Relaxed structures: P21/m ZrS3(001) on F-43m LiAlSi(110)

4 cells of ZrS3(001) on 3 of LiAlSi(110), with [010] along [1-1-2]; the film is strained by −0.5% and −0.5% in the plane and +0.5% along its normal. The learned potential PET-MAD placed the film on the substrate, for up to three pairs of terminations. DFT then relaxed up to 6 Å on each side of the interface, with the rest of the substrate held and the rest of the film rigid, and the same atoms of each slab alone.

The interface (33 Al, 33 Li, 72 S, 33 Si and 24 Zr atoms), relaxed in r2SCAN+rVV10:
195
Lattice="4.1781 5.9088 0 -8.3562 5.9088 0 0 0 60.48" pbc="T T F"
Li 0.003 0.161 6.649
Li -4.176 6.07 6.649
Li 0.002 6.07 6.649
Si -6.266 4.47 6.9
Si -2.087 4.47 6.9
Si 2.091 4.47 6.9
Al -4.177 3.345 7.437
Al 0.001 3.345 7.437
Al -4.177 9.253 7.437
Si 0.004 1.431 9.036
Al -6.263 5.857 9.005
Al -2.085 5.857 9.005
Al 2.093 5.857 9.005
Si -4.174 7.339 9.036
Si 0.004 7.339 9.036
Li -2.088 2.922 9.102
Li -6.266 8.831 9.102
Li -2.088 8.831 9.102
Li 0.001 0.005 11.139
Al -4.176 2.965 11.128
Al 0.002 2.965 11.128
Li -4.177 5.914 11.139
Li 0.001 5.914 11.139
Al -4.176 8.874 11.128
Si -6.265 4.444 11.153
Si -2.087 4.444 11.153
Si 2.091 4.444 11.153
Si 0 1.477 13.214
Li -2.089 2.954 13.214
Li 2.089 2.954 13.214
Al -6.267 5.909 13.214
Al -2.089 5.909 13.214
Al 2.089 5.909 13.214
Si -4.178 7.386 13.214
Si 0 7.386 13.214
Li -2.089 8.863 13.214
Li 0 0 15.303
Al -4.178 2.954 15.303
Al 0 2.954 15.303
Si -6.267 4.432 15.303
Si -2.089 4.432 15.303
Si 2.089 4.432 15.303
Li -4.178 5.909 15.303
Li 0 5.909 15.303
Al -4.178 8.863 15.303
Si 0 1.477 17.392
Li -2.089 2.954 17.392
Li 2.089 2.954 17.392
Al -6.267 5.909 17.392
Al -2.089 5.909 17.392
Al 2.089 5.909 17.392
Si -4.178 7.386 17.392
Si 0 7.386 17.392
Li -2.089 8.863 17.392
Li 0 0 19.481
Al -4.178 2.954 19.481
Al 0 2.954 19.481
Si -6.267 4.432 19.481
Si -2.089 4.432 19.481
Si 2.089 4.432 19.481
Li -4.178 5.909 19.481
Li 0 5.909 19.481
Al -4.178 8.863 19.481
Si 0 1.477 21.57
Li -2.089 2.954 21.57
Li 2.089 2.954 21.57
Al -6.267 5.909 21.57
Al -2.089 5.909 21.57
Al 2.089 5.909 21.57
Si -4.178 7.386 21.57
Si 0 7.386 21.57
Li -2.089 8.863 21.57
Li -4.175 5.875 23.597
Li -0.001 5.862 23.611
Al -4.191 8.873 23.615
Si -2.099 10.344 23.636
Li 0 0.028 23.68
Al 0.011 2.963 23.697
Si -2.095 4.407 23.678
Si 2.104 4.454 23.673
Al -0.006 8.846 23.65
Li -2.096 8.694 25.542
Si -4.19 7.351 25.62
Li -2.119 2.823 25.657
Al -2.159 5.906 25.734
Al -6.258 5.968 25.659
Si -0.01 7.27 25.688
Li -6.233 8.822 25.673
Si 0.024 1.507 25.843
Al 2.143 5.932 25.794
Al -4.2 8.915 27.531
Si -2.131 10.248 27.478
Al -0.108 8.857 27.567
Al -0.014 3.213 27.745
Si -2.232 4.343 27.695
Si 2.182 4.431 27.77
Li -0.072 6.005 28.007
Li -4.233 6.034 28.235
Li -7.892 6.175 28.436
S -5.928 4.981 29.503
S -3.782 7.907 29.468
S -0.525 7.922 29.782
S -2.589 4.899 29.859
S 3.129 4.92 29.892
S 1.279 6.5 29.924
S 1.243 1.937 30.056
S -0.478 3.234 30.095
Zr -2.777 2.732 31.451
Zr -7.155 5.696 31.547
Zr -0.687 5.666 31.469
Zr -5.013 8.658 31.462
S -0.814 1.225 32.429
S -4.954 4.215 32.393
S 1.306 4.209 32.438
S -2.857 7.148 32.389
S -1.798 4.222 33.346
S 0.276 7.194 33.335
S -6.012 7.142 33.355
S -3.928 10.071 33.368
Zr 0.264 2.719 34.286
Zr -3.914 5.674 34.286
Zr 2.353 5.674 34.286
Zr -1.825 8.628 34.286
S 0.062 0.645 35.86
S -1.62 1.844 35.862
S -4.116 3.6 35.86
S 2.151 3.6 35.86
S -5.798 4.799 35.862
S 0.469 4.799 35.862
S -2.027 6.554 35.86
S -3.709 7.753 35.862
S 0.56 2.514 38.933
S -1.938 4.267 38.916
S -3.618 5.468 38.933
S 2.649 5.468 38.933
S -6.116 7.222 38.916
S 0.151 7.222 38.916
S -1.529 8.422 38.933
S -4.027 10.176 38.916
Zr -3.818 3.386 40.501
Zr -7.996 6.341 40.501
Zr -1.729 6.341 40.501
Zr -5.907 9.295 40.501
S -1.728 1.911 41.405
S -5.906 4.866 41.405
S 0.361 4.866 41.405
S -3.817 7.82 41.405
S -2.773 4.864 42.377
S -6.951 7.818 42.377
S -0.684 7.818 42.377
S -4.862 10.772 42.377
Zr -0.683 3.389 43.282
Zr -4.861 6.343 43.282
Zr 1.406 6.343 43.282
Zr -2.772 9.298 43.282
S -0.885 1.315 44.856
S -2.567 2.514 44.858
S -5.063 4.269 44.856
S 1.204 4.269 44.856
S -6.745 5.468 44.858
S -0.478 5.468 44.858
S -2.974 7.224 44.856
S -4.656 8.423 44.858
S 1.293 1.983 47.911
S -0.387 3.183 47.928
S -2.885 4.937 47.911
S 3.382 4.937 47.911
S -4.565 6.138 47.928
S 1.702 6.138 47.928
S -0.796 7.891 47.911
S -2.476 9.092 47.928
Zr -0.587 1.101 49.496
Zr -4.765 4.056 49.496
Zr 1.502 4.056 49.496
Zr -2.676 7.01 49.496
S -2.675 2.577 50.41
S -6.854 5.531 50.41
S -0.586 5.531 50.41
S -4.764 8.486 50.41
S 0.456 2.579 51.364
S -3.722 5.533 51.364
S 2.545 5.533 51.364
S -1.633 8.488 51.364
Zr -1.633 4.058 52.282
Zr -5.811 7.012 52.282
Zr 0.456 7.012 52.282
Zr -3.722 9.966 52.282
S -1.839 1.986 53.866
S -3.523 3.179 53.856
S -6.017 4.94 53.866
S 0.25 4.94 53.866
S -7.701 6.134 53.856
S -1.434 6.134 53.856
S -3.928 7.895 53.866
S -5.612 9.088 53.856

The strained slab of P21/m ZrS3(001) alone (72 S and 24 Zr atoms), relaxed in r2SCAN+rVV10:
96
Lattice="4.1781 5.9088 0 -8.3562 5.9088 0 0 0 38.4" pbc="T T F"
S -0.996 3.607 7.236
S -2.687 4.803 7.242
S -5.175 6.561 7.236
S 1.093 6.562 7.236
S -6.865 7.758 7.242
S -0.598 7.758 7.242
S -3.085 9.516 7.236
S -4.776 10.712 7.242
Zr -2.884 2.727 8.813
Zr -7.062 5.681 8.813
Zr -0.795 5.681 8.813
Zr -4.973 8.635 8.813
S -0.795 1.249 9.72
S -4.973 4.204 9.72
S 1.294 4.204 9.72
S -2.884 7.158 9.72
S -1.839 4.203 10.689
S -6.017 7.158 10.689
S 0.25 7.158 10.689
S -3.928 10.112 10.689
Zr 0.249 2.725 11.595
Zr -3.929 5.68 11.595
Zr 2.338 5.68 11.595
Zr -1.84 8.634 11.595
S 0.047 0.652 13.169
S -1.635 1.85 13.171
S -4.131 3.606 13.169
S 2.136 3.606 13.169
S -5.813 4.805 13.171
S 0.454 4.805 13.171
S -2.042 6.56 13.169
S -3.724 7.759 13.171
S 0.546 2.52 16.242
S -1.952 4.274 16.225
S -3.632 5.474 16.242
S 2.635 5.474 16.242
S -6.13 7.228 16.225
S 0.137 7.228 16.225
S -1.543 8.429 16.242
S -4.041 10.182 16.225
Zr -3.833 3.392 17.81
Zr -8.011 6.347 17.81
Zr -1.744 6.347 17.81
Zr -5.922 9.301 17.81
S -1.743 1.917 18.714
S -5.921 4.872 18.714
S 0.346 4.872 18.714
S -3.832 7.826 18.714
S -2.787 4.87 19.686
S -6.965 7.824 19.686
S -0.698 7.824 19.686
S -4.876 10.778 19.686
Zr -0.698 3.395 20.591
Zr -4.876 6.349 20.591
Zr 1.391 6.349 20.591
Zr -2.787 9.304 20.591
S -0.9 1.321 22.165
S -2.582 2.52 22.167
S -5.078 4.276 22.165
S 1.189 4.276 22.165
S -6.76 5.474 22.167
S -0.493 5.474 22.167
S -2.989 7.23 22.165
S -4.671 8.429 22.167
S 1.279 1.989 25.221
S -0.401 3.189 25.238
S -2.899 4.943 25.221
S 3.368 4.943 25.221
S -4.579 6.144 25.238
S 1.688 6.144 25.238
S -0.81 7.897 25.221
S -2.49 9.098 25.238
Zr -0.602 1.107 26.806
Zr -4.78 4.062 26.806
Zr 1.487 4.062 26.806
Zr -2.691 7.016 26.806
S -2.69 2.583 27.719
S -6.868 5.538 27.719
S -0.601 5.537 27.719
S -4.779 8.492 27.719
S 0.442 2.585 28.673
S -3.736 5.539 28.673
S 2.531 5.539 28.673
S -1.647 8.494 28.673
Zr -1.648 4.064 29.591
Zr -5.826 7.018 29.591
Zr 0.441 7.018 29.591
Zr -3.737 9.973 29.591
S -1.854 1.992 31.175
S -3.538 3.185 31.165
S -6.032 4.946 31.175
S 0.235 4.946 31.175
S -7.716 6.14 31.165
S -1.448 6.14 31.165
S -3.943 7.901 31.175
S -5.627 9.094 31.165
